Relaxed point defects in KBa7In4Nb4O24 (P-43m)

Each is one defect in a periodic cell, named by the atoms that it adds and removes. Nearby atoms may have rearranged, and its site needn't be the most stable one. Unless it was free, the lattice is the bulk crystal's, which may come from another functional.

One O vacancy (Ba14In8K2Nb8O47), relaxed in r2SCAN:
79
Lattice="8.3028 8.3028 0 8.3028 0 8.3028 -16.6055 -16.6055 -16.6055" pbc="T T T"
In -14.547 -14.547 -14.685
In -10.37 -10.37 -14.537
O -12.423 -14.531 -14.427
O -6.209 -8.353 -14.391
Ba -12.381 -12.381 -12.473
Ba -8.375 -8.375 -12.474
Ba -8.3 -12.456 -12.443
O -10.381 -10.381 -12.375
O -6.215 -8.144 -10.639
O -4.314 -6.228 -10.562
In -10.371 -14.538 -10.381
O -8.389 -10.402 -10.404
In -6.234 -10.362 -10.385
O -2.088 -4.072 -10.378
Nb -2.061 -2.061 -10.359
Nb -6.244 -6.244 -10.183
O -6.238 -6.238 -8.354
O -2.105 -2.105 -8.394
Ba -8.304 -12.441 -8.333
Ba -4.075 -8.365 -8.25
Ba -4.093 -4.093 -8.259
K -0.055 -0.055 -8.256
O -6.197 -10.414 -8.22
O -2.101 -6.199 -8.224
O -4.071 -6.22 -6.268
O -4.234 -10.388 -6.238
O -6.195 -8.395 -6.219
O -2.108 -8.211 -6.218
Nb -2.07 -6.236 -6.232
O -2.071 -4.232 -6.244
In -2.059 -2.059 -6.243
O 0.094 -2.108 -6.214
Nb 2.062 -2.055 -6.231
In 2.067 2.067 -6.183
O -0.051 -6.209 -6.088
O 2.074 -4.12 -6.124
O -2.134 -6.22 -4.249
Ba -0.07 -4.077 -4.17
O 2.079 -2.051 -4.24
O -2.077 -2.077 -4.074
Ba 0.005 0.005 -4.138
Ba 4.149 0.003 -4.14
O 2.086 2.086 -4.082
Ba 4.15 4.15 -4.139
O 0.158 -6.215 -2.336
O 2.075 -4.314 -2.26
O -2.099 -8.389 -2.101
In -2.06 -6.234 -2.082
O -2.067 -4.071 -2.076
Nb -2.06 -2.06 -2.059
O -0.087 -2.11 -2.098
In 2.068 -2.068 -2.078
O 4.231 -2.088 -2.076
O 2.107 0.092 -2.125
Nb 2.065 2.065 -2.095
O 4.073 2.081 -2.092
O 2.105 2.105 -0.129
O 6.199 6.199 -0.089
K -0.004 -0.004 -0.027
Ba 4.165 -0.001 -0.03
Ba 4.154 4.154 -0.024
O 2.104 -2.101 0.079
O 6.192 2.106 0.083
Ba 8.241 4.228 0.053
O 2.082 -4.071 2.034
O 4.07 -2.071 2.059
O 6.195 0.094 2.089
Nb 6.248 2.062 2.071
O 8.21 2.108 2.083
O 6.217 4.069 2.065
O 8.394 6.195 2.084
Nb 10.37 6.233 2.071
Ba 4.226 -0.07 4.133
O 6.252 2.079 4.062
O 10.385 6.169 4.054
O 8.395 2.107 6.178
O 10.384 4.073 6.21
O 12.535 6.236 6.227
O 14.495 8.216 6.205
